Relaxed structures from a DFT study of these cases:
- trichloro(cyclopentadienyl)hafnium adsorbed on a full inhibitor layer of bis(dimethylamino)dimethylsilane (bound by SiMe2(NMe2)2 + H* → SiC4H12N* + C2H7N; 1.7 per nm²) on amorphous HfO2 with 6.7 OH per nm²
- the reaction O-H* + HfCpCl3 → O-Hf(C5H5)Cl2* + HCl (HfCpCl3 = trichloro(cyclopentadienyl)hafnium) at a full inhibitor layer of bis(dimethylamino)dimethylsilane (bound by SiMe2(NMe2)2 + H* → SiC4H12N* + C2H7N; 1.7 per nm²) on amorphous HfO2 with 6.7 OH per nm²
- the reaction O-H* + HfCpCl3 → O-HfCl3* + CpH (HfCpCl3 = trichloro(cyclopentadienyl)hafnium) at a full inhibitor layer of bis(dimethylamino)dimethylsilane (bound by SiMe2(NMe2)2 + H* → SiC4H12N* + C2H7N; 1.7 per nm²) on amorphous HfO2 with 6.7 OH per nm²
- the reaction O-[C4H12NSi]* + HfCpCl3 → O-Hf(C5H5)Cl2* + [C4H12NSi]Cl (HfCpCl3 = trichloro(cyclopentadienyl)hafnium) at a full inhibitor layer of bis(dimethylamino)dimethylsilane (bound by SiMe2(NMe2)2 + H* → SiC4H12N* + C2H7N; 1.7 per nm²) on amorphous HfO2 with 6.7 OH per nm²
- trichloro(cyclopentadienyl)hafnium adsorbed on a full inhibitor layer of bis(dimethylamino)dimethylsilane (bound by SiMe2(NMe2)2 + H* → SiC4H12N* + C2H7N; 1.7 per nm²), less one molecule per cell, on amorphous HfO2 with 6.7 OH per nm²
- the reaction O-H* + HfCpCl3 → O-HfCl3* + CpH (HfCpCl3 = trichloro(cyclopentadienyl)hafnium) at a full inhibitor layer of bis(dimethylamino)dimethylsilane (bound by SiMe2(NMe2)2 + H* → SiC4H12N* + C2H7N; 1.7 per nm²), less one molecule per cell, on amorphous HfO2 with 6.7 OH per nm²
- the reaction O-H* + HfCpCl3 → O-Hf(C5H5)Cl2* + HCl (HfCpCl3 = trichloro(cyclopentadienyl)hafnium) at a full inhibitor layer of bis(dimethylamino)dimethylsilane (bound by SiMe2(NMe2)2 + H* → SiC4H12N* + C2H7N; 1.7 per nm²), less one molecule per cell, on amorphous HfO2 with 6.7 OH per nm²
- the reaction O-[C4H12NSi]* + HfCpCl3 → O-Hf(C5H5)Cl2* + [C4H12NSi]Cl (HfCpCl3 = trichloro(cyclopentadienyl)hafnium) at a full inhibitor layer of bis(dimethylamino)dimethylsilane (bound by SiMe2(NMe2)2 + H* → SiC4H12N* + C2H7N; 1.7 per nm²), less one molecule per cell, on amorphous HfO2 with 6.7 OH per nm²

They can include metastable forms and reference structures, such as a clean host or a free molecule. Learned potentials proposed many of the starting structures, and made any amorphous part.

A slab (C9Cl3H30Hf29NO63Si), relaxed in r2SCAN+rVV10 with the first 49 atoms held:
136
Lattice="11.0452 0 0 -0.3012 10.8186 0 0 0 30" pbc="T T F"
H 3.936 6.808 6
O 4.147 7.473 6.655
H 0.503 1.544 7.021
H 2.618 3.776 7.005
O 1.034 0.885 7.479
O 1.971 3.436 7.627
H 6.892 8.544 7.691
O 1.544 9.102 7.87
O 9.528 8.735 8.066
Hf 3.057 7.979 8.209
H 4.377 10.627 8.22
O 2.018 6.307 8.3
O 4.565 9.685 8.312
O 6.901 8.257 8.61
Hf -0.088 9.996 8.559
O 10.165 4.413 8.75
Hf 2.333 1.742 8.914
O 4.261 1.958 8.916
Hf 1.026 4.792 8.981
H 6.879 6.044 8.958
O 9.872 0.572 9.287
O 6.962 5.309 9.578
O 7.571 2.533 9.751
Hf 8.725 8.243 9.782
O 1.72 0.124 9.932
Hf 5.617 9.168 10.042
O 1.548 3.061 10.13
Hf 8.717 4.309 10.109
O 3.958 7.954 10.117
Hf 5.618 2.347 10.356
O 9.403 6.454 10.389
O 10.53 9.066 10.431
O 5.564 0.263 10.567
Hf 8.797 1.012 10.78
O 7.66 9.826 10.836
O 0.983 5.385 10.872
O 5.046 4.194 10.951
O 6.887 7.56 10.973
O 9.74 2.813 11.216
Hf 6.206 5.764 11.69
O 1.466 8.172 11.661
Hf 0.733 10.249 11.7
Hf -0.152 6.857 11.828
Hf 0.517 3.438 11.92
O 7.726 4.499 11.956
O 4.279 2.079 12.061
O 6.846 1.814 12.203
Hf 3.387 7.977 12.179
O 5.192 9.052 12.168
O 10.01 0.166 12.219
O 1.023 1.486 12.331
O 4.16 6.139 12.369
O 2.813 10.2 12.522
Hf 5.269 0.332 12.609
O 10.29 5.062 12.594
Hf 4.035 3.934 12.82
O 9.369 8.09 12.769
Hf 7.356 8.691 12.762
O 2.068 4 13.143
O 6.706 6.889 13.47
O 6.735 10.471 13.541
Hf 7.5 3.14 13.62
O 5.809 4.3 13.582
O 0.499 9.851 13.77
Hf 10.785 1.068 13.955
O 0.348 6.928 13.964
O -0.081 3.167 14.174
O 8.864 1.722 14.272
O 2.856 8.209 14.343
O 4.479 0.272 14.427
Hf 10.196 5.16 14.575
Hf 2.36 10.266 14.613
Hf 10.051 8.563 14.722
O 8.26 4.676 14.834
O 3.877 2.889 14.916
H 5.729 4.835 14.93
O 7.903 8.73 14.858
O 1.564 1.274 15.023
O 6.6 1.941 15.095
Hf 1.841 3.351 15.114
O 3.133 5.263 15.127
Hf 7.931 0.138 15.239
O 9.637 10.504 15.212
Hf 7.369 6.648 15.39
Hf 1.885 6.785 15.443
O 9.39 6.803 15.608
O 0.703 5.049 15.809
O 5.806 5.282 15.851
Hf 4.906 1.496 16.012
O 0.584 8.436 16.326
O 3.158 10.809 16.555
O 6.396 0.019 16.669
Hf 4.14 4.787 16.906
O 6.693 7.483 17.056
H 5.968 10.002 17.139
O 2.397 3.543 17.171
O 2.954 6.577 17.216
H 2.769 10.613 17.422
O 4.959 2.904 17.51
H 2.43 2.764 17.74
H 6.093 7.03 17.664
H 10.829 5.812 17.796
Cl 8.824 9.953 17.821
H 8.215 3.155 17.914
H 7.575 4.805 17.928
H 3.045 7.212 17.949
Hf 0.154 8.974 18.222
H 5.708 3.053 18.259
H 8.607 7.259 18.321
Cl 0.833 0.567 18.494
C 7.849 3.959 18.562
O 4.965 5.478 18.609
C 10.687 6.501 18.616
C 9.523 7.25 18.893
Cl 2.597 9.035 18.94
H 8.664 4.269 19.225
N 6.673 3.503 19.313
H 7.447 1.565 19.562
H 1.628 6.475 19.6
C 0.621 6.856 19.563
Si 5.623 4.806 19.936
C 9.778 8.044 20.046
C 7.007 2.362 20.169
H 7.354 6.539 20.257
H 3.82 3.182 20.449
C 0.059 7.809 20.453
H 9.086 8.743 20.49
H 6.108 1.973 20.646
H 7.733 2.63 20.947
C 6.603 6.06 20.887
C 4.316 3.998 20.982
H 3.552 4.738 21.235
H 5.944 6.843 21.271
H 0.575 8.291 21.269
H 7.12 5.609 21.738
H 4.709 3.601 21.92

A slab (C4H25Hf28NO63Si), relaxed in r2SCAN+rVV10 with the first 49 atoms held:
122
Lattice="11.0452 0 0 -0.3012 10.8186 0 0 0 30" pbc="T T F"
H 3.936 6.808 6
O 4.147 7.473 6.655
H 0.503 1.544 7.021
H 2.618 3.776 7.005
O 1.034 0.885 7.479
O 1.971 3.436 7.627
H 6.892 8.544 7.691
O 1.544 9.102 7.87
O 9.528 8.735 8.066
Hf 3.057 7.979 8.209
H 4.377 10.627 8.22
O 2.018 6.307 8.3
O 4.565 9.685 8.312
O 6.901 8.257 8.61
Hf -0.088 9.996 8.559
O 10.165 4.413 8.75
Hf 2.333 1.742 8.914
O 4.261 1.958 8.916
Hf 1.026 4.792 8.981
H 6.879 6.044 8.958
O 9.872 0.572 9.287
O 6.962 5.309 9.578
O 7.571 2.533 9.751
Hf 8.725 8.243 9.782
O 1.72 0.124 9.932
Hf 5.617 9.168 10.042
O 1.548 3.061 10.13
Hf 8.717 4.309 10.109
O 3.958 7.954 10.117
Hf 5.618 2.347 10.356
O 9.403 6.454 10.389
O 10.53 9.066 10.431
O 5.564 0.263 10.567
Hf 8.797 1.012 10.78
O 7.66 9.826 10.836
O 0.983 5.385 10.872
O 5.046 4.194 10.951
O 6.887 7.56 10.973
O 9.74 2.813 11.216
Hf 6.206 5.764 11.69
O 1.466 8.172 11.661
Hf 0.733 10.249 11.7
Hf -0.152 6.857 11.828
Hf 0.517 3.438 11.92
O 7.726 4.499 11.956
O 4.279 2.079 12.061
O 6.846 1.814 12.203
Hf 3.387 7.977 12.179
O 5.192 9.052 12.168
O 9.973 0.175 12.258
O 1.001 1.492 12.354
O 4.18 6.122 12.35
Hf 5.157 0.297 12.629
O 10.29 5.046 12.598
O 2.789 10.186 12.551
Hf 7.383 8.7 12.743
Hf 4.042 3.955 12.821
O 9.406 8.104 12.793
O 2.075 3.988 13.149
O 6.746 6.896 13.471
O 6.702 10.469 13.48
Hf 7.5 3.152 13.586
O 5.813 4.305 13.603
O 0.451 9.915 13.735
O 0.383 6.894 13.923
Hf 10.793 1.071 13.995
O -0.063 3.164 14.21
O 3 8.112 14.245
O 8.867 1.74 14.264
O 4.468 0.067 14.531
Hf 10.236 5.168 14.582
Hf 10.149 8.611 14.75
O 8.292 4.712 14.821
O 7.94 8.774 14.841
Hf 2.255 10.084 14.759
O 3.883 2.805 14.901
H 5.793 4.886 14.935
Hf 7.907 0.15 15.135
O 1.554 1.243 15.098
O 6.567 1.911 15.053
Hf 1.864 3.342 15.118
O 3.215 5.228 15.117
Hf 7.435 6.704 15.374
Hf 1.907 6.823 15.389
O 9.62 10.533 15.396
O 9.47 6.852 15.626
O 0.767 5.059 15.798
O 5.877 5.327 15.862
O 0.994 8.64 15.876
Hf 4.892 1.426 15.964
O 3.105 10.768 16.697
O 6.229 10.814 16.703
Hf 4.184 4.809 16.871
O 6.711 7.631 16.996
H 6.091 9.908 17.028
O 2.438 3.547 17.185
O 2.98 6.579 17.204
H 2.498 10.794 17.441
O 4.948 2.871 17.493
H 7.616 4.568 17.526
H 6.134 7.141 17.595
H 2.698 2.775 17.694
H 8.129 2.896 17.661
H 3.049 7.08 18.018
H 5.684 3.013 18.19
C 7.925 3.804 18.239
O 5.046 5.515 18.567
H 8.856 4.122 18.726
N 6.849 3.557 19.204
H 7.794 6.658 19.372
H 7.477 1.591 19.581
Si 5.995 5.004 19.779
C 7.219 2.498 20.138
C 7.215 6.331 20.239
H 6.7 7.21 20.633
H 6.386 2.263 20.798
H 8.087 2.769 20.755
H 4.327 3.632 20.999
H 7.914 5.984 21.005
C 4.963 4.487 21.241
H 4.305 5.312 21.526
H 5.564 4.228 22.115

A slab (C4H25Hf28NO63Si), relaxed in r2SCAN+rVV10 with the first 49 atoms held:
122
Lattice="11.0452 0 0 -0.3012 10.8186 0 0 0 30" pbc="T T F"
H 3.936 6.808 6
O 4.147 7.473 6.655
H 0.503 1.544 7.021
H 2.618 3.776 7.005
O 1.034 0.885 7.479
O 1.971 3.436 7.627
H 6.892 8.544 7.691
O 1.544 9.102 7.87
O 9.528 8.735 8.066
Hf 3.057 7.979 8.209
H 4.377 10.627 8.22
O 2.018 6.307 8.3
O 4.565 9.685 8.312
O 6.901 8.257 8.61
Hf -0.088 9.996 8.559
O 10.165 4.413 8.75
Hf 2.333 1.742 8.914
O 4.261 1.958 8.916
Hf 1.026 4.792 8.981
H 6.879 6.044 8.958
O 9.872 0.572 9.287
O 6.962 5.309 9.578
O 7.571 2.533 9.751
Hf 8.725 8.243 9.782
O 1.72 0.124 9.932
Hf 5.617 9.168 10.042
O 1.548 3.061 10.13
Hf 8.717 4.309 10.109
O 3.958 7.954 10.117
Hf 5.618 2.347 10.356
O 9.403 6.454 10.389
O 10.53 9.066 10.431
O 5.564 0.263 10.567
Hf 8.797 1.012 10.78
O 7.66 9.826 10.836
O 0.983 5.385 10.872
O 5.046 4.194 10.951
O 6.887 7.56 10.973
O 9.74 2.813 11.216
Hf 6.206 5.764 11.69
O 1.466 8.172 11.661
Hf 0.733 10.249 11.7
Hf -0.152 6.857 11.828
Hf 0.517 3.438 11.92
O 7.726 4.499 11.956
O 4.279 2.079 12.061
O 6.846 1.814 12.203
Hf 3.387 7.977 12.179
O 5.192 9.052 12.168
O 9.958 0.164 12.263
O 0.983 1.479 12.341
O 4.174 6.114 12.333
O 2.795 10.179 12.547
Hf 5.152 0.299 12.636
O 10.296 5.039 12.596
Hf 7.386 8.699 12.741
Hf 4.029 3.997 12.781
O 9.41 8.092 12.795
O 2.084 3.893 13.154
O 6.738 6.889 13.464
O 6.694 10.46 13.485
Hf 7.485 3.129 13.604
O 5.786 4.261 13.604
O 0.453 9.905 13.73
O 0.397 6.869 13.919
Hf 10.79 1.062 13.99
O -0.07 3.155 14.224
O 3.02 8.11 14.243
O 8.864 1.729 14.263
O 4.441 0.135 14.531
Hf 10.231 5.154 14.581
O 8.286 4.703 14.81
Hf 10.164 8.599 14.754
O 7.942 8.764 14.837
Hf 2.256 10.089 14.76
H 5.795 4.898 14.898
O 3.207 5.204 15.018
Hf 7.911 0.134 15.137
O 1.569 1.224 15.073
O 6.567 1.873 15.083
Hf 1.863 3.324 15.145
O 3.896 2.857 15.209
Hf 7.433 6.704 15.369
Hf 1.934 6.802 15.373
O 9.628 10.521 15.395
O 9.47 6.841 15.622
O 0.75 5.045 15.824
O 5.874 5.338 15.824
O 0.998 8.62 15.863
Hf 4.926 1.356 16.079
O 3.116 10.702 16.708
O 6.252 10.731 16.716
Hf 4.204 4.661 16.789
O 6.688 7.629 16.985
H 6.149 9.811 17.02
O 2.368 3.577 17.23
O 2.967 6.448 17.178
H 2.503 10.791 17.444
H 6.09 7.119 17.548
O 5.046 2.817 17.553
H 1.691 4.162 17.591
H 7.575 4.612 17.592
H 8.203 2.985 17.803
H 3.152 6.944 17.977
H 5.73 2.993 18.284
C 7.93 3.901 18.34
O 5.021 5.452 18.484
H 8.834 4.305 18.816
N 6.867 3.624 19.307
H 7.597 6.793 19.492
H 7.638 1.737 19.803
Si 5.887 5.023 19.784
C 7.299 2.65 20.302
C 6.984 6.429 20.32
H 6.389 7.273 20.678
H 8.13 3.02 20.919
H 4.2 3.575 20.869
H 6.471 2.387 20.96
H 7.65 6.126 21.132
C 4.769 4.462 21.163
H 4.048 5.253 21.382
H 5.302 4.238 22.089

A slab (C9Cl3H30Hf29NO63Si), relaxed in r2SCAN+rVV10 with the first 49 atoms held:
136
Lattice="11.0452 0 0 -0.3012 10.8186 0 0 0 30" pbc="T T F"
H 3.936 6.808 6
O 4.147 7.473 6.655
H 0.503 1.544 7.021
H 2.618 3.776 7.005
O 1.034 0.885 7.479
O 1.971 3.436 7.627
H 6.892 8.544 7.691
O 1.544 9.102 7.87
O 9.528 8.735 8.066
Hf 3.057 7.979 8.209
H 4.377 10.627 8.22
O 2.018 6.307 8.3
O 4.565 9.685 8.312
O 6.901 8.257 8.61
Hf -0.088 9.996 8.559
O 10.165 4.413 8.75
Hf 2.333 1.742 8.914
O 4.261 1.958 8.916
Hf 1.026 4.792 8.981
H 6.879 6.044 8.958
O 9.872 0.572 9.287
O 6.962 5.309 9.578
O 7.571 2.533 9.751
Hf 8.725 8.243 9.782
O 1.72 0.124 9.932
Hf 5.617 9.168 10.042
O 1.548 3.061 10.13
Hf 8.717 4.309 10.109
O 3.958 7.954 10.117
Hf 5.618 2.347 10.356
O 9.403 6.454 10.389
O 10.53 9.066 10.431
O 5.564 0.263 10.567
Hf 8.797 1.012 10.78
O 7.66 9.826 10.836
O 0.983 5.385 10.872
O 5.046 4.194 10.951
O 6.887 7.56 10.973
O 9.74 2.813 11.216
Hf 6.206 5.764 11.69
O 1.466 8.172 11.661
Hf 0.733 10.249 11.7
Hf -0.152 6.857 11.828
Hf 0.517 3.438 11.92
O 7.726 4.499 11.956
O 4.279 2.079 12.061
O 6.846 1.814 12.203
Hf 3.387 7.977 12.179
O 5.192 9.052 12.168
O 9.98 0.186 12.243
O 1.013 1.494 12.348
O 4.183 6.11 12.341
O 2.801 10.203 12.516
Hf 5.183 0.306 12.642
O 10.305 5.058 12.598
Hf 4.041 3.973 12.76
O 9.391 8.105 12.795
Hf 7.355 8.673 12.765
O 2.102 3.99 13.192
O 6.736 6.871 13.488
O 6.699 10.456 13.511
Hf 7.483 3.144 13.604
O 5.773 4.269 13.617
O 0.434 9.904 13.706
Hf 10.779 1.071 13.982
O 0.368 6.915 13.984
O 2.847 8.092 14.141
O 8.846 1.73 14.246
O -0.072 3.151 14.163
O 4.433 0.112 14.54
Hf 10.238 5.158 14.584
Hf 2.279 10.066 14.636
Hf 10.111 8.602 14.725
O 8.295 4.701 14.791
O 7.931 8.748 14.862
H 5.824 4.902 14.957
O 1.547 1.237 15.08
O 6.548 1.89 15.086
Hf 1.849 3.298 15.141
Hf 7.917 0.15 15.163
O 3.892 2.845 15.154
O 3.235 5.303 15.316
Hf 7.481 6.661 15.438
O 9.616 10.524 15.361
Hf 1.899 6.767 15.504
O 9.501 6.846 15.63
O 0.763 4.989 15.775
O 5.947 5.268 15.907
O 1.059 8.844 15.902
Hf 4.948 1.321 16.106
Cl 4.209 8.289 16.665
O 6.233 10.749 16.727
Hf 4.323 4.389 16.781
O 2.801 10.802 16.845
H 2.378 0.624 16.953
H 7.551 3.111 16.966
H 6.049 9.857 17.063
O 2.347 3.516 17.227
O 7.088 7.363 17.233
H 1.723 4.183 17.545
O 1.733 6.992 17.515
O 4.997 2.652 17.574
H 6.268 7.226 17.715
H 9.127 1.031 17.812
Hf 2 8.865 17.828
C 9.234 2.107 17.876
C 8.114 3.091 17.909
C 10.4 2.766 18.048
H 0.331 2.301 18.092
C 8.793 4.398 18.143
C 10.127 4.194 18.206
H 8.285 5.352 18.208
H 10.866 4.977 18.33
O 4.325 5.294 18.544
H 7.361 2.844 18.666
Cl 0.064 9.981 18.706
H 4.707 2.873 19.144
H 2.447 2.465 19.444
Cl 3.213 8.99 19.942
H 1.553 4.671 19.978
H 3.428 1.161 20.14
N 4.347 3.067 20.129
Si 4.024 4.937 20.08
C 3.136 2.207 20.244
H 2.067 6.271 20.507
C 2.274 5.202 20.6
H 5.614 1.562 20.884
H 6.299 3.204 20.934
H 6.269 5.618 20.879
C 5.396 2.614 21.073
H 2.661 2.357 21.212
C 5.237 5.746 21.213
H 5.015 6.817 21.189
H 2.105 4.916 21.641
H 5.046 2.73 22.098
H 5.158 5.412 22.249

A slab (C4Cl3H24Hf29NO63Si), relaxed in r2SCAN+rVV10 with the first 49 atoms held:
125
Lattice="11.0452 0 0 -0.3012 10.8186 0 0 0 30" pbc="T T F"
H 3.936 6.808 6
O 4.147 7.473 6.655
H 0.503 1.544 7.021
H 2.618 3.776 7.005
O 1.034 0.885 7.479
O 1.971 3.436 7.627
H 6.892 8.544 7.691
O 1.544 9.102 7.87
O 9.528 8.735 8.066
Hf 3.057 7.979 8.209
H 4.377 10.627 8.22
O 2.018 6.307 8.3
O 4.565 9.685 8.312
O 6.901 8.257 8.61
Hf -0.088 9.996 8.559
O 10.165 4.413 8.75
Hf 2.333 1.742 8.914
O 4.261 1.958 8.916
Hf 1.026 4.792 8.981
H 6.879 6.044 8.958
O 9.872 0.572 9.287
O 6.962 5.309 9.578
O 7.571 2.533 9.751
Hf 8.725 8.243 9.782
O 1.72 0.124 9.932
Hf 5.617 9.168 10.042
O 1.548 3.061 10.13
Hf 8.717 4.309 10.109
O 3.958 7.954 10.117
Hf 5.618 2.347 10.356
O 9.403 6.454 10.389
O 10.53 9.066 10.431
O 5.564 0.263 10.567
Hf 8.797 1.012 10.78
O 7.66 9.826 10.836
O 0.983 5.385 10.872
O 5.046 4.194 10.951
O 6.887 7.56 10.973
O 9.74 2.813 11.216
Hf 6.206 5.764 11.69
O 1.466 8.172 11.661
Hf 0.733 10.249 11.7
Hf -0.152 6.857 11.828
Hf 0.517 3.438 11.92
O 7.726 4.499 11.956
O 4.279 2.079 12.061
O 6.846 1.814 12.203
Hf 3.387 7.977 12.179
O 5.192 9.052 12.168
O 9.978 0.187 12.246
O 1.011 1.493 12.346
O 4.177 6.109 12.337
O 2.802 10.205 12.522
Hf 5.178 0.307 12.647
O 10.299 5.055 12.587
Hf 4.034 3.974 12.756
O 9.39 8.11 12.805
Hf 7.352 8.666 12.766
O 2.094 3.99 13.193
O 6.738 6.864 13.48
O 6.7 10.451 13.503
Hf 7.48 3.14 13.605
O 5.775 4.265 13.593
O 0.436 9.904 13.713
Hf 10.781 1.07 13.981
O 0.365 6.913 13.971
O 2.864 8.095 14.148
O -0.074 3.154 14.167
O 8.851 1.732 14.27
O 4.437 0.133 14.547
Hf 10.238 5.164 14.57
Hf 2.283 10.079 14.647
Hf 10.109 8.607 14.735
O 8.301 4.698 14.822
H 5.777 4.924 14.914
O 7.915 8.74 14.879
O 1.546 1.246 15.081
O 6.544 1.886 15.056
Hf 7.902 0.143 15.157
O 3.888 2.861 15.156
Hf 1.851 3.315 15.15
O 3.217 5.296 15.287
Hf 7.478 6.646 15.438
O 9.608 10.524 15.365
Hf 1.897 6.766 15.479
O 9.506 6.844 15.625
O 0.732 4.986 15.799
O 5.898 5.3 15.854
O 1.087 8.832 15.907
Hf 4.953 1.369 16.109
Cl 4.35 8.373 16.647
Hf 4.303 4.445 16.811
O 6.254 10.811 16.753
O 2.822 10.812 16.853
H 2.397 0.622 17.011
H 6.003 9.931 17.083
O 2.366 3.525 17.238
O 7.166 7.178 17.308
O 5.109 2.747 17.537
O 1.893 6.977 17.476
H 1.729 4.129 17.64
H 6.274 7.191 17.674
Hf 2.1 8.853 17.832
H 7.44 4.912 18.315
O 4.62 5.442 18.497
H 8.129 3.301 18.651
Cl 0.106 9.849 18.714
H 5.839 3.2 18.895
C 7.627 4.165 19.087
N 6.334 3.725 19.68
H 8.253 4.605 19.861
Cl 3.285 8.953 19.937
Si 5.169 5.169 19.98
H 6.941 6.885 19.972
H 7.215 1.986 20.484
H 3.371 3.642 20.697
C 6.19 6.533 20.682
C 6.547 2.786 20.803
H 5.528 7.373 20.906
H 5.594 2.357 21.104
C 3.847 4.536 21.106
H 3.081 5.312 21.182
H 6.996 3.312 21.647
H 6.69 6.241 21.608
H 4.201 4.316 22.115

A slab (C4H25Hf28NO63Si), relaxed in r2SCAN+rVV10 with the first 49 atoms held:
122
Lattice="11.0452 0 0 -0.3012 10.8186 0 0 0 30" pbc="T T F"
H 3.936 6.808 6
O 4.147 7.473 6.655
H 0.503 1.544 7.021
H 2.618 3.776 7.005
O 1.034 0.885 7.479
O 1.971 3.436 7.627
H 6.892 8.544 7.691
O 1.544 9.102 7.87
O 9.528 8.735 8.066
Hf 3.057 7.979 8.209
H 4.377 10.627 8.22
O 2.018 6.307 8.3
O 4.565 9.685 8.312
O 6.901 8.257 8.61
Hf -0.088 9.996 8.559
O 10.165 4.413 8.75
Hf 2.333 1.742 8.914
O 4.261 1.958 8.916
Hf 1.026 4.792 8.981
H 6.879 6.044 8.958
O 9.872 0.572 9.287
O 6.962 5.309 9.578
O 7.571 2.533 9.751
Hf 8.725 8.243 9.782
O 1.72 0.124 9.932
Hf 5.617 9.168 10.042
O 1.548 3.061 10.13
Hf 8.717 4.309 10.109
O 3.958 7.954 10.117
Hf 5.618 2.347 10.356
O 9.403 6.454 10.389
O 10.53 9.066 10.431
O 5.564 0.263 10.567
Hf 8.797 1.012 10.78
O 7.66 9.826 10.836
O 0.983 5.385 10.872
O 5.046 4.194 10.951
O 6.887 7.56 10.973
O 9.74 2.813 11.216
Hf 6.206 5.764 11.69
O 1.466 8.172 11.661
Hf 0.733 10.249 11.7
Hf -0.152 6.857 11.828
Hf 0.517 3.438 11.92
O 7.726 4.499 11.956
O 4.279 2.079 12.061
O 6.846 1.814 12.203
Hf 3.387 7.977 12.179
O 5.192 9.052 12.168
O 9.974 0.175 12.258
O 1.001 1.492 12.354
O 4.18 6.122 12.351
Hf 5.159 0.298 12.629
O 10.29 5.046 12.597
O 2.789 10.186 12.553
Hf 7.384 8.7 12.743
Hf 4.042 3.955 12.82
O 9.406 8.104 12.793
O 2.075 3.988 13.15
O 6.746 6.896 13.471
O 6.703 10.469 13.479
Hf 7.5 3.152 13.586
O 5.813 4.303 13.603
O 0.452 9.916 13.735
O 0.384 6.893 13.922
Hf 10.793 1.071 13.995
O -0.064 3.165 14.21
O 3 8.113 14.245
O 8.867 1.74 14.264
O 4.469 0.068 14.531
Hf 10.235 5.168 14.581
O 8.291 4.712 14.82
Hf 10.15 8.611 14.75
O 7.939 8.774 14.841
Hf 2.256 10.082 14.757
O 3.883 2.805 14.903
H 5.793 4.885 14.935
Hf 7.907 0.15 15.136
O 1.552 1.245 15.099
O 6.568 1.911 15.054
Hf 1.864 3.342 15.118
O 3.215 5.229 15.117
Hf 7.436 6.705 15.375
Hf 1.906 6.822 15.389
O 9.621 10.532 15.396
O 9.471 6.852 15.626
O 0.767 5.058 15.798
O 5.877 5.327 15.862
O 0.992 8.639 15.876
Hf 4.892 1.426 15.964
O 3.102 10.769 16.695
O 6.228 10.812 16.702
Hf 4.183 4.811 16.869
O 6.71 7.631 16.996
H 6.091 9.905 17.025
O 2.439 3.548 17.187
O 2.979 6.58 17.204
H 2.492 10.794 17.436
O 4.951 2.873 17.493
H 7.609 4.609 17.541
H 8.135 2.939 17.649
H 6.131 7.142 17.594
H 2.7 2.776 17.695
H 3.05 7.082 18.017
H 5.688 3.018 18.186
C 7.925 3.836 18.242
O 5.045 5.521 18.566
H 8.854 4.154 18.732
N 6.852 3.568 19.203
H 7.765 6.68 19.415
H 7.483 1.599 19.561
Si 5.981 5.001 19.785
C 7.229 2.502 20.126
C 7.188 6.33 20.275
H 8.102 2.769 20.738
H 6.664 7.196 20.686
H 6.401 2.263 20.791
H 4.284 3.624 20.954
H 7.889 5.974 21.034
C 4.931 4.462 21.225
H 4.283 5.29 21.524
H 5.519 4.171 22.097
